Relaxed structures: amorphous In61Ge25Zr14 oxide

A learned potential made each cell by melting and quenching, and DFT then relaxed it at 0 K.

A cell of the glass, with its volume free (Ge9In22O61Zr5), relaxed in r2SCAN+rVV10:
97
Lattice="10.7208 0 0 0 10.7208 0 0 0 10.7208" pbc="T T T"
In 9.224 5.925 0.016
O 3.153 7.907 0.04
O 1.561 2.769 0.15
O 4.211 2.969 0.286
Ge 10.681 3.387 0.522
O 6.454 1.737 0.642
O 9.462 8.082 0.642
O 0.608 10.207 0.555
O 8.241 10.577 0.667
O 10.171 1.793 1.134
O 3.005 0.002 1.312
In 4.965 8.132 1.295
In 2.931 4.353 1.397
In 1.894 8.817 1.409
Zr 4.532 1.338 1.528
O 5.682 10.179 1.503
In 8.217 1.834 1.673
O 0.419 4.497 1.829
O 4.578 6.088 1.783
Zr 1.268 1.041 1.918
In 6.633 5.51 1.977
O 8.759 6.158 2.033
O 2.78 2.248 2.464
O 8.09 3.756 2.483
Ge 9.598 7.771 2.458
O 0.682 7.63 2.599
O 6.667 7.758 2.698
In 7.181 9.807 2.889
O 5.358 2.651 3.012
O 3.477 8.435 2.963
O 9.257 9.451 3.044
O 1.527 10.234 3.347
O 2.892 4.722 3.415
In 9.824 4.85 3.496
O 0.037 1.688 3.643
O 7.763 1.092 3.663
In 3.975 6.372 3.923
O 6.09 5.341 4.034
Ge 3.141 9.879 4.042
O 4.561 0.183 4.116
In 6.984 3.311 4.211
O 9.57 6.993 4.208
In 3.766 3.016 4.273
In 9.468 0.25 4.687
In 6.881 7.214 4.798
In 0.682 8.007 4.773
O 0.499 4.077 4.976
O 7.224 9.405 5.049
Ge 0.82 2.351 5.122
O 8.458 4.516 5.144
O 2.254 6.781 5.334
O 4.89 7.625 5.304
O 2.473 1.922 5.375
O 2.405 9.415 5.593
In 6.035 0.312 5.755
O 5.851 2.506 5.835
O 10.317 9.416 5.914
O 3.982 4.513 5.963
O 10.65 1.32 6.23
In 1.784 5.093 6.391
O 8.124 0.536 6.558
O 7.647 7.125 6.708
In 3.591 8.102 6.811
Ge 5.271 3.835 6.93
O 10.503 6.183 6.951
In 8.537 8.984 6.993
Zr 8.686 5.08 7.057
O 4.947 10.165 7.295
In 0.941 10.572 7.417
O 8.985 3.214 7.586
O 6.585 4.82 7.561
O 1.38 3.828 7.833
Ge 8.711 1.543 7.951
O 2.046 6.864 8.073
O 2.483 1.192 8.223
O 2.6 9.368 8.294
O 4.725 3.062 8.386
O 4.53 6.892 8.403
Ge 0.258 6.963 8.474
O 10.494 8.669 8.481
Ge 3.733 10.719 8.486
O 10.036 0.631 8.741
O 8.607 6.357 8.836
O 7.958 9.543 8.898
O 7.261 1.541 8.982
In 6.55 6.751 8.968
In 2.723 3.112 9.141
Ge 3.126 6.686 9.504
O 4.655 0.385 9.907
In 6.147 3.249 9.945
O 0.45 6.283 10.047
O 3.047 5.092 10.139
Zr 6.595 10.444 10.141
Zr 9.7 9.755 10.222
O 6.133 8.354 10.292
O 9.279 3.865 10.382
O 6.711 5.193 10.585

A cell of the glass, with its volume free (Ge9In22O61Zr5), relaxed in r2SCAN+rVV10:
97
Lattice="10.79 0 0 0 10.79 0 0 0 10.79" pbc="T T T"
Ge 3.956 6.918 0.109
Ge 9.767 7.951 0.545
O 2.739 8.084 0.645
In 1.483 1.97 0.69
O 5.547 3.586 0.757
O 2.638 0.012 0.922
In 9.149 0.414 0.939
O 0.246 6.716 0.938
O 8.223 2.282 0.978
O 8.111 4.906 1.006
O 6.323 8.653 1.006
O 5.615 0.514 1.099
O 0.328 3.746 1.098
O 10.497 9.517 1.06
O 4.904 6.391 1.489
In 7.129 6.683 1.547
O 0.042 1.13 1.976
In 6.324 2.261 2.081
Ge 6.191 9.977 2.102
O 8.879 7.804 2.19
In 9.356 3.803 2.347
In 2.999 9.376 2.396
O 2.471 2.383 2.508
O 7.797 10.575 2.629
In 0.788 6.768 2.961
O 4.959 9.555 3.295
O 7.509 3.404 3.524
O 2.769 7.6 3.46
Ge 2.889 3.647 3.604
O 1.769 4.998 3.648
O 6.586 6.602 3.564
In 9.197 9.302 3.648
Zr 0.875 1.32 3.734
O 9.806 5.597 3.733
In 4.533 6.481 3.672
O 5.443 1.59 3.827
O 0.31 8.578 3.78
O 4.49 4.28 3.854
O 2.339 10.65 4.031
O 10.37 2.893 4.084
O 10.165 0.217 4.613
In 4.353 0.169 4.942
In 8.09 6.188 4.918
O 2.374 2.641 5.011
Zr 6.15 3.236 4.977
In 0.247 4.669 5.201
O 8.141 8.355 5.23
In 1.452 9.055 5.411
In 9.26 1.67 5.824
O 4.144 6.318 5.804
O 6.662 4.996 5.9
O 1.112 6.872 5.879
O 4.634 2.034 6.242
O 7.368 2.269 6.234
O 3.306 9.485 6.169
O 5.833 10.177 6.29
O 10.326 3.354 6.622
O 1.969 4.551 6.607
O 9.398 5.729 6.627
Ge 2.596 6.227 6.621
Ge 7.29 9.076 6.621
Ge 3.147 3.037 6.698
O 0.134 9.243 7.015
O 8.187 10.685 7.028
O 6.047 7.849 7.245
O 10.368 1.068 7.523
O 2.297 1.719 7.507
In 5.609 5.786 7.48
In 6.344 1.074 7.636
In 10.322 7.363 7.596
O 4.149 4.147 7.719
Zr 4.208 8.888 7.866
Ge 9.89 4.358 8.003
O 2.883 7.234 8.012
O 8.394 8.454 7.995
Zr 9.693 10.168 8.443
Ge 0.858 1.819 8.465
O 8.509 3.684 8.77
O 10.658 5.753 8.836
O 5.656 10.178 8.917
O 0.469 3.399 9.083
O 3.066 10.023 9.079
O 5.845 2.138 9.344
O 6.068 5.097 9.38
O 4.946 7.621 9.62
O 10.631 8.484 9.56
In 6.947 8.713 9.748
O 0.505 0.666 9.816
In 4.324 3.825 9.828
O 8.384 10.4 9.995
O 2.992 2.268 10.119
In 4.319 0.591 10.213
Zr 7.279 3.75 10.337
O 3.012 5.441 10.43
In 1.516 9.515 10.388
In 0.92 5.135 10.508
O 8.315 7.317 10.506

A cell of the glass, with its volume free (Ge9In22O61Zr5), relaxed in r2SCAN+rVV10:
97
Lattice="10.8509 0 0 0 10.8509 0 0 0 10.8509" pbc="T T T"
In 9.607 1.122 0.107
In 6.062 2.978 0.13
O 5.028 6.776 0.199
O 4.293 9.706 0.156
O 2.81 1.562 0.297
Ge 1.792 2.964 0.607
O 10.24 10.096 0.59
Ge 5.292 8.405 0.822
In 8.424 5.884 1.036
O 5.673 1.036 1.095
O 0.155 2.429 1.081
O 2.322 6.721 1.126
O 1.995 9.963 1.075
O 10.641 5.976 1.156
Zr 4.031 5.235 1.359
O 8.747 7.985 1.427
O 8.257 1.933 1.54
In 3.761 0.301 1.712
O 2.379 4.002 1.926
O 5.487 3.904 2.033
Ge 0.51 10.079 1.958
Ge 0.927 6.854 2.195
Ge 6.995 0.925 2.309
O 7.734 10.237 2.26
O 5.367 8.581 2.549
O 6.994 6.486 2.622
O 8.627 4.443 2.679
In 9.847 2.707 2.792
O 0.383 8.494 2.768
O 10.717 0.468 3.007
Zr 7.679 8.503 3.232
O 2.738 0.118 3.428
O 3.825 5.615 3.424
O 6.328 1.432 3.796
Ge 7.937 5.504 3.927
O 1.097 6.348 3.865
In 5.46 3.279 4.066
O 8.952 6.961 4.072
O 0.29 3.761 4.168
O 3.372 2.751 4.327
Zr 2.216 4.538 4.274
In 4.937 7.1 4.317
O 6.289 5.267 4.719
Ge 2.816 1.119 4.841
O 9.227 2.099 4.785
O 8.871 9.402 4.843
In 10.602 7.869 4.864
O 6.416 8.371 4.896
In 10.239 0.226 5.053
Ge 9.983 3.538 5.537
O 8.692 4.735 5.461
O 1.275 1.353 5.63
O 3.611 7.83 5.776
O 0.638 9.503 5.824
O 4.008 0.387 5.904
O 5.705 3.035 6.13
O 2.498 5.053 6.085
In 7.352 9.011 6.615
In 6.711 4.724 6.767
O 0.092 7.196 6.845
In 2.179 6.905 6.983
In 3.961 9.453 7.024
O 9.97 0.493 7.145
O 10.763 3.564 7.052
O 6.703 0.124 7.241
O 7.445 6.678 7.215
In 4.888 1.672 7.411
In 0.971 1.93 7.714
O 2.984 2.558 7.842
Zr 0.131 9.482 7.806
O 8.039 3.488 7.85
In 8.223 1.292 7.995
O 8.932 8.904 8.019
In 9.308 6.767 8.092
O 5.663 8.686 8.083
O 2.176 8.931 8.109
O 5.22 5.244 8.156
O 4.114 0.052 8.618
In 3.372 4.361 8.703
O 2.509 6.232 8.883
O 0.83 0.245 9
In 6.095 6.879 9.043
O 6.218 1.841 9.219
O 10.099 5.196 9.181
O 9.792 2.308 9.31
Ge 8.993 3.873 9.274
In 6.022 10.529 9.478
O 10.659 7.979 9.588
O 8.241 10.805 9.82
O 8.035 6.842 9.947
In 2.527 10.349 9.883
O 1.575 3.977 10.054
In 0.93 6.128 10.186
Zr 8.838 8.82 10.48
O 4.328 4.093 10.587
O 7.892 4.137 10.652
O 6.676 8.914 10.689

A cell of the glass, with its volume free (Ge9In22O61Zr5), relaxed in r2SCAN+rVV10:
97
Lattice="10.8911 0 0 0 10.8911 0 0 0 10.8911" pbc="T T T"
O 8.293 3.563 0.616
In 0.593 6.777 0.649
O 8.306 0.025 0.73
O 4.373 3.88 0.862
Ge 3.972 5.585 0.997
In 3.02 10.661 1.048
O 8.342 7.055 1.135
O 6.284 9.261 1.384
O 1.124 3.246 1.623
O 2.259 5.822 1.575
In 10.076 10.021 1.554
O 1.029 0.057 1.683
In 6.324 0.457 1.687
O 3.32 8.73 1.978
O 5.188 6.065 2.126
O 10.58 5.462 2.241
O 4.323 0.786 2.306
O 0.144 8.121 2.262
O 6.46 2.379 2.567
In 8.226 3.335 2.673
In 5.2 8.038 2.663
O 9.466 1.665 2.769
In 0.644 1.678 2.908
Ge 1.269 4.719 2.853
Zr 9.242 7.039 3.034
In 4.523 2.815 3.087
In 1.964 8.114 3.31
O 8.963 9.218 3.299
O 2.865 4.021 3.45
O 8.214 5.107 3.689
O 7.271 7.514 3.798
O 7.233 0.176 3.953
O 1.527 6.173 4.088
O 0.433 3.433 4.173
O 0.252 0.099 4.339
Ge 7.403 9.251 4.308
O 5.534 9.312 4.407
In 9.111 0.801 4.636
O 4.601 6.991 4.566
In 6.464 5.927 4.909
O 9.865 6.797 4.933
O 2.509 9.377 4.942
O 4.087 1.824 4.977
O 5.28 4.234 4.961
In 3.403 5.327 5.028
In 5.47 0.371 5.228
O 8.446 2.772 5.485
In 9.364 4.656 5.46
Ge 1.182 10.304 5.695
In 1.383 2.892 6.013
O 7.888 9.545 6.009
Zr 0.698 6.968 6.081
O 2.675 6.956 6.19
Zr 4.263 8.301 6.281
O 0.217 4.979 6.477
O 7.658 5.337 6.543
O 0.32 9.009 6.542
O 9.635 0.932 6.615
O 2.912 4.061 6.635
O 1.479 0.838 6.659
In 4.726 2.934 6.707
O 6.188 7.551 6.745
O 6.514 1.443 6.874
O 4.762 10.18 6.854
Ge 8.181 1.946 7.188
Ge 7.461 8.558 7.459
O 0.522 2.914 7.91
Ge 7.065 4.807 8.122
O 0.817 6.89 8.109
O 8.998 8.06 8.092
O 3.699 8.147 8.191
O 4.097 1.704 8.319
O 8.172 3.388 8.344
O 5.451 4.154 8.294
Zr 10.821 1.08 8.379
In 0.865 4.851 8.563
O 8.724 0.96 8.737
In 5.163 10.857 8.804
Zr 10.834 8.551 8.863
O 6.789 9.375 8.933
O 0.762 10.311 8.933
O 7.32 5.994 9.349
Ge 3.352 8.131 9.861
In 4.396 2.836 9.985
O 2.189 4.03 9.95
O 10.545 5.599 10.144
O 10.798 1.965 10.321
O 1.636 8.129 10.336
O 3.986 9.75 10.296
O 6.02 1.309 10.451
In 8.157 1.826 10.459
O 4.086 6.65 10.487
O 9.855 8.801 10.677
O 2.765 1.58 10.848
Ge 1.419 2.703 10.834
In 8.616 5.43 10.794
In 7.708 8.823 10.807

A cell of the glass, with its volume free (Ge9In22O61Zr5), relaxed in r2SCAN+rVV10:
97
Lattice="10.6799 0 0 0 10.6799 0 0 0 10.6799" pbc="T T T"
In 2.8 6.232 0.021
O 8.132 5.871 0.131
O 5.514 2.4 0.199
O 10.52 4.474 0.154
Ge 3.952 3.356 0.428
O 4.99 9.533 0.431
O 0.853 7.043 0.577
O 8.76 8.225 0.734
O 8.317 2.985 0.917
O 2.948 4.583 1.317
In 6.171 6.203 1.286
Ge 9.02 9.903 1.349
Ge 9.971 3.358 1.435
O 7.428 0.264 1.488
Zr 2.004 1.002 1.46
Zr 9.831 6.484 1.451
O 0.14 9.983 1.451
O 0.317 2.045 1.641
O 4.209 7.057 1.557
O 2.573 9.479 1.653
O 3.549 2.235 1.877
Ge 4.179 8.799 1.856
In 6.582 2.409 2.057
O 5.776 4.404 2.447
O 9.832 4.628 2.636
O 7.714 6.608 2.76
O 10.443 7.443 3.145
O 8.783 9.482 3.103
O 5.114 9.005 3.298
In 0.907 9.256 3.293
O 1.756 0.581 3.396
In 3.402 4.259 3.361
O 5.593 1.121 3.472
In 6.849 10.041 3.542
O 1.786 5.734 3.584
O 7.851 2.788 3.758
In 7.416 4.837 3.821
O 2.591 8.338 4.224
O 1.843 3.092 4.293
In 0.263 4.443 4.482
In 8.845 7.621 4.478
Ge 4.788 1.646 4.933
O 4.493 3.354 4.994
O 9.162 5.394 5.013
Ge 2.207 6.734 5.011
O 7.983 0.333 5.137
O 10.141 2.412 5.235
O 3.825 6.002 5.239
O 0.396 10.2 5.157
Zr 1.31 1.396 5.258
Ge 8.433 2.009 5.25
O 7.026 8.476 5.27
O 3.366 0.789 5.516
O 6.543 5.341 5.596
In 5.533 7.048 6.018
In 3.065 9.427 5.996
O 1.354 5.351 6.119
O 5.822 1.087 6.297
O 9.654 7.669 6.418
O 7.759 2.913 6.627
O 1.83 7.778 6.55
In 8.211 5.129 6.843
In 7.051 9.947 6.787
In 3.205 4.552 6.935
O 4.862 8.877 6.919
In 10.662 9.394 7.015
O 1.722 2.606 7.318
O 1.823 10.526 7.385
O 9.107 0.086 7.491
O 4.605 6.032 7.736
In 0.505 6.555 7.742
Zr 6.042 2.365 7.859
O 4.218 3.021 7.912
O 7.23 6.671 7.95
O 9.801 4.968 8.203
Zr 2.841 1.247 8.523
O 6.798 4.224 8.625
O 4.751 0.574 8.77
O 2.007 5.367 8.795
O 6.855 9.452 8.836
O 10.436 8.244 8.891
Ge 9.054 0.91 9.027
In 0.866 3.663 9.03
Ge 5.819 5.724 8.951
In 4.733 8.737 9.082
O 7.394 1.521 9.152
O 9.897 2.404 9.217
In 8.204 7.86 9.424
O 2.877 8.032 9.585
In 8.561 4.099 9.782
O 5.942 7.165 10.04
O 1.907 0.263 10.108
O 2.598 2.684 10.092
O 9.229 10.406 10.248
O 4.756 4.925 10.298
In 6.181 0.351 10.423
In 1.157 8.991 10.412

A cell of the glass, with its volume free (Ge9In22O61Zr5), relaxed in r2SCAN+rVV10:
97
Lattice="10.8573 0 0 0 10.8573 0 0 0 10.8573" pbc="T T T"
Ge 5.212 1.367 0.031
O 10.136 7.823 0.045
Zr 0.566 3.675 0.105
In 5.908 4.45 0.365
O 5.75 10.697 0.736
O 2.52 10.063 0.762
O 7.425 8.117 0.859
In 1.165 8.348 0.896
O 1.645 2.204 1.022
In 8.796 6.531 0.956
Ge 5.722 7.874 1.006
O 4.805 6.318 1.128
O 2.115 4.742 1.254
In 7.843 0.301 1.376
O 7.631 4.934 1.415
O 4.239 1.768 1.504
O 10.371 4.848 1.569
Zr 0.699 0.621 1.875
In 8.845 3.311 2.017
O 9.717 1.287 2.078
O 7.151 2.103 2.083
In 4.057 10.499 2.107
Zr 2.933 3.156 2.425
O 4.965 4.013 2.416
O 4.926 8.573 2.445
O 0.125 9.51 2.374
O 1.826 7.444 2.711
In 0.908 5.584 2.955
O 7.841 9.93 2.957
O 9.292 6.976 3.093
O 2.349 0.093 3.336
In 4.665 5.935 3.264
O 0.964 2.359 3.416
In 5.788 2.283 3.539
O 6.627 6.837 3.543
O 2.749 4.809 3.752
In 9.472 9.06 3.769
O 5.154 0.153 3.887
O 8.426 4.268 3.936
Ge 8.102 5.995 4.004
In 6.327 9.116 4.023
In 1.568 9.058 4.101
O 3.796 2.462 4.341
O 10.825 10.692 4.825
Ge 0.448 1.591 4.924
O 0.134 5.187 4.859
O 10.809 8.11 5.169
Zr 3.485 0.525 5.289
O 6.773 2.667 5.31
O 4.661 5.95 5.36
O 3.123 9.361 5.402
O 8.235 9.286 5.533
O 9.722 2.012 5.567
In 3.43 4.265 5.702
O 8.3 6.031 5.802
Ge 0.55 6.591 5.786
O 5.664 8.531 5.815
O 2.245 6.814 5.928
O 1.848 1.523 5.985
In 8.663 3.788 6.06
In 9.32 0.034 6.546
Zr 3.983 7.637 6.495
O 4.971 0.776 6.628
Ge 6.154 2.186 6.887
In 8.682 7.694 6.931
O 4.65 3.234 7.161
O 2.094 4.235 7.323
O 7.373 0.69 7.418
O 10.777 6.407 7.422
In 6.106 9.919 7.366
O 7.376 3.212 7.755
O 9.946 3.848 7.759
O 4.287 9.135 7.939
O 9.663 9.197 7.883
Ge 0.518 4.765 7.959
O 7.041 8.141 8.228
O 10.036 1.012 8.283
O 4.396 6.491 8.261
O 1.813 10.555 8.394
In 3.314 2.815 8.689
Ge 0.697 0.765 9.128
Ge 5.838 7.13 9.066
In 8.39 2.089 9.219
O 1.323 2.421 9.309
O 4.132 0.995 9.551
O 1.038 5.122 9.617
In 3.244 9.665 9.625
O 6.735 5.91 9.884
In 9.417 9.481 9.885
O 8.132 0.17 10.22
O 4.021 4.103 10.186
O 2.301 7.743 10.154
O 6.407 2.526 10.347
In 3.072 5.9 10.319
O 5.101 8.319 10.258
O 9.548 3.016 10.706
O 0.144 10.841 10.67
